Relaxed surfaces of MgZn2F6 (P-31m)

Miller indices refer to the conventional cell with roughly a = 5.2 Å, c = 4.6 Å. A slab's termination, or an adsorbate's site, needn't be the most stable one. Unless it was free, the lattice is the bulk crystal's, which may come from another functional.

A (10-11) slab (24 F, 4 Mg and 8 Zn atoms), relaxed in r2SCAN+rVV10:
36
Lattice="5.0812 0 0 2.5406 6.2284 0 0 0 26.2771" pbc="T T F"
F 6.646 5.845 7.216
F 3.559 2.355 7.639
Zn 2.703 0.677 7.987
F 4.324 4.96 8.179
F 0.907 1.332 8.433
Mg 5.037 3.131 8.56
Zn 2.589 5.665 8.84
F 1.666 3.854 9.242
F 3.465 0.243 9.808
F 4.232 2.882 10.32
F 3.429 5.462 10.707
Zn 2.528 3.691 11.075
F 1.696 1.838 11.317
Mg 2.541 0.029 11.551
F 5.903 4.439 11.813
Zn 5.08 2.613 12.122
F 4.2 0.806 12.383
F 3.365 3.365 12.9
F 4.257 6.004 13.377
F 5.963 2.334 13.895
Zn 5.083 0.528 14.156
F 6.8 4.929 14.464
Mg 2.54 3.111 14.726
F 3.385 1.302 14.96
Zn 5.094 5.677 15.202
F 4.193 3.907 15.57
F 0.85 0.258 15.957
F 1.616 2.897 16.469
F 5.956 5.514 17.035
Zn 5.033 3.704 17.438
Mg 0.044 0.009 17.717
F 4.174 1.808 17.844
F 3.298 4.409 18.098
Zn 2.378 2.463 18.29
F 1.522 0.785 18.638
F 6.057 3.523 19.061

A (11-20) slab (30 F, 5 Mg and 10 Zn atoms), relaxed in r2SCAN+rVV10:
45
Lattice="4.4078 0 0 0 8.801 0 0 0 26.2399" pbc="T T F"
F 1.623 0 6.908
F 1.009 2.956 7.265
F 1.009 5.845 7.265
Zn 2.073 1.516 7.973
Zn 2.073 7.285 7.973
Mg 0.113 4.4 8.164
F 3.295 0 8.848
F 3.229 2.973 8.802
F 3.229 5.828 8.802
F 1.109 1.444 9.75
F 1.112 4.4 9.823
F 1.109 7.357 9.75
Mg 4.385 0 10.539
Zn 2.23 2.911 10.586
Zn 2.23 5.89 10.586
F 3.297 1.437 11.408
F 3.303 4.4 11.441
F 3.297 7.364 11.408
F 1.118 0 12.23
F 1.125 2.952 12.296
F 1.125 5.849 12.296
Zn 2.204 1.455 13.12
Mg 0 4.4 13.12
Zn 2.204 7.346 13.12
F 3.282 2.952 13.944
F 3.282 5.849 13.944
F 3.29 0 14.01
F 1.111 1.437 14.831
F 1.105 4.4 14.799
F 1.111 7.364 14.831
Mg 0.022 0 15.7
Zn 2.178 2.911 15.654
Zn 2.178 5.89 15.654
F 3.296 4.4 16.417
F 3.298 1.444 16.49
F 3.298 7.357 16.49
F 1.113 0 17.392
F 1.179 2.973 17.438
F 1.179 5.828 17.438
Mg 4.295 4.4 18.076
Zn 2.335 1.516 18.267
Zn 2.335 7.285 18.267
F 3.399 2.956 18.975
F 3.399 5.845 18.975
F 2.785 0 19.332

A (10-12) slab (36 F, 6 Mg and 12 Zn atoms), relaxed in r2SCAN+rVV10:
54
Lattice="5.0812 0 0 0 9.843 0 0 0 26.1186" pbc="T T F"
F 2.15 0.948 6.957
F 2.816 4.428 7.358
Zn 2.392 2.633 7.78
F 4.101 8.71 7.764
F 1.655 7.628 8.306
Mg 2.6 5.977 8.41
F 0.67 2.864 8.533
Zn 2.553 9.603 8.459
F 3.414 1.548 9.124
F 4.34 6.285 9.106
Zn 5.071 8.251 9.364
F 0.885 0.198 9.545
F 1.721 5.094 9.872
Mg 5.079 1.975 10.084
F 3.32 8.641 10.307
F 4.205 3.791 10.528
Zn 0.008 5.583 10.851
F 0.867 7.402 10.995
F 1.651 2.483 11.141
Zn 2.544 4.262 11.542
F 4.266 1.177 11.744
F 3.363 6.12 11.724
Mg 2.536 7.942 11.973
F 1.68 9.688 12.38
F 0.832 4.728 12.483
Zn 2.546 1.621 12.716
F 4.197 8.419 12.994
F 3.425 3.411 13.125
Zn 5.076 0.365 13.403
F 1.708 7.102 13.636
F 0.86 2.142 13.739
Mg 0.004 3.888 14.145
F 3.356 0.81 14.375
F 4.259 5.71 14.394
Zn 5.078 7.568 14.577
F 0.89 9.347 14.977
F 1.673 4.428 15.124
Zn 2.533 6.247 15.267
F 3.417 8.039 15.591
F 4.302 3.189 15.811
Mg 2.543 0.012 16.035
F 0.819 6.736 16.247
F 1.656 1.789 16.574
Zn 2.551 3.579 16.755
F 4.208 0.439 16.995
F 3.282 5.545 17.013
F 1.87 8.966 17.586
Zn 5.069 2.227 17.659
Mg 5.022 5.853 17.709
F 0.885 4.202 17.813
Zn 0.149 9.197 18.339
F 3.521 3.12 18.355
F 4.805 7.402 18.76
F 0.391 1.039 19.162

A (2-1-12) slab (42 F, 7 Mg and 14 Zn atoms), relaxed in r2SCAN+rVV10:
63
Lattice="6.7266 0 0 0 8.801 0 0 0 27.1042" pbc="T T F"
F 6.1 0 7.279
F 1.65 1.385 8.23
F 1.65 7.416 8.23
Zn 6.489 1.396 8.552
Zn 6.489 7.405 8.552
Mg 2.937 0 8.658
F 4.363 1.421 8.79
F 4.363 7.38 8.79
F 4 4.4 8.878
F 6.377 3.046 9.634
F 6.377 5.755 9.634
F 6.392 0 10.025
Zn 4.302 2.941 10.088
Zn 4.302 5.86 10.088
Mg 0.94 4.4 10.321
F 2.263 2.957 10.526
F 2.263 5.843 10.526
F 2.421 0 10.561
F 4.447 1.491 11.53
F 4.447 7.31 11.53
F 4.389 4.4 11.574
Mg 5.778 0 11.881
Zn 2.455 1.486 11.903
Zn 2.455 7.315 11.903
F 0.427 1.454 12.179
F 0.383 4.4 12.178
F 0.427 7.347 12.179
F 2.487 0 13.3
F 2.495 2.966 13.255
F 2.495 5.835 13.255
Zn 0.494 2.912 13.552
Mg 3.858 4.4 13.552
Zn 0.494 5.889 13.552
F 5.228 0 13.804
F 5.22 2.966 13.849
F 5.22 5.835 13.849
F 0.561 1.454 14.925
F 0.606 4.4 14.926
F 0.561 7.347 14.925
Mg 1.937 0 15.224
Zn 5.26 1.486 15.201
Zn 5.26 7.315 15.201
F 3.326 4.4 15.53
F 3.268 1.491 15.574
F 3.268 7.31 15.574
F 5.294 0 16.543
F 5.452 2.957 16.579
F 5.452 5.843 16.579
Mg 0.049 4.4 16.783
Zn 3.413 2.941 17.016
Zn 3.413 5.86 17.016
F 1.323 0 17.079
F 1.338 3.046 17.47
F 1.338 5.755 17.47
F 3.715 4.4 18.227
F 3.352 1.421 18.314
F 3.352 7.38 18.314
Mg 4.778 0 18.446
Zn 1.226 1.396 18.552
Zn 1.226 7.405 18.552
F 6.065 1.385 18.874
F 6.065 7.416 18.874
F 1.615 0 19.825

A (10-11) slab (36 F, 6 Mg and 12 Zn atoms), relaxed in r2SCAN+rVV10 with the first 18 atoms held:
54
Lattice="5.0812 0 0 2.5406 6.2284 0 0 0 32.5055" pbc="T T F"
F 4.25 6.012 13.388
F 5.96 2.34 13.907
Zn 5.081 0.534 14.177
F 6.791 4.936 14.465
Mg 2.541 3.13 14.696
F 3.372 1.323 14.926
Zn 5.081 5.726 15.215
F 4.203 3.919 15.484
F 0.831 0.248 16.003
F 1.71 2.903 16.503
F 5.96 5.459 17.022
Zn 5.081 3.653 17.291
F 4.25 1.827 17.58
Mg 5.081 0.021 17.81
F 3.372 4.443 18.04
Zn 2.541 2.617 18.329
F 1.662 0.81 18.598
F 5.912 3.367 19.117
F 6.645 5.85 7.214
F 3.558 2.356 7.636
Zn 2.701 0.678 7.989
F 4.324 4.961 8.176
F 0.905 1.333 8.435
Mg 5.034 3.133 8.557
Zn 2.589 5.666 8.839
F 1.664 3.856 9.236
F 3.464 0.242 9.811
F 4.232 2.882 10.318
F 3.432 5.462 10.705
Zn 2.524 3.691 11.063
F 1.695 1.836 11.321
Mg 2.543 0.028 11.559
F 5.901 4.436 11.814
Zn 5.079 2.609 12.122
F 4.206 0.804 12.387
F 3.36 3.37 12.88
F 6.803 6.009 19.626
F 3.416 2.347 20.119
Zn 2.543 0.541 20.383
F 4.261 4.943 20.691
Mg 5.079 3.122 20.947
F 0.845 1.314 21.185
Zn 2.557 5.687 21.443
F 1.65 3.917 21.801
F 3.389 0.268 22.187
F 4.157 2.908 22.695
F 3.417 5.523 23.27
Zn 2.493 3.712 23.667
Mg 2.588 0.018 23.948
F 1.635 1.818 24.07
F 5.839 4.418 24.329
Zn 4.921 2.473 24.517
F 4.064 0.795 24.87
F 3.518 3.529 25.291
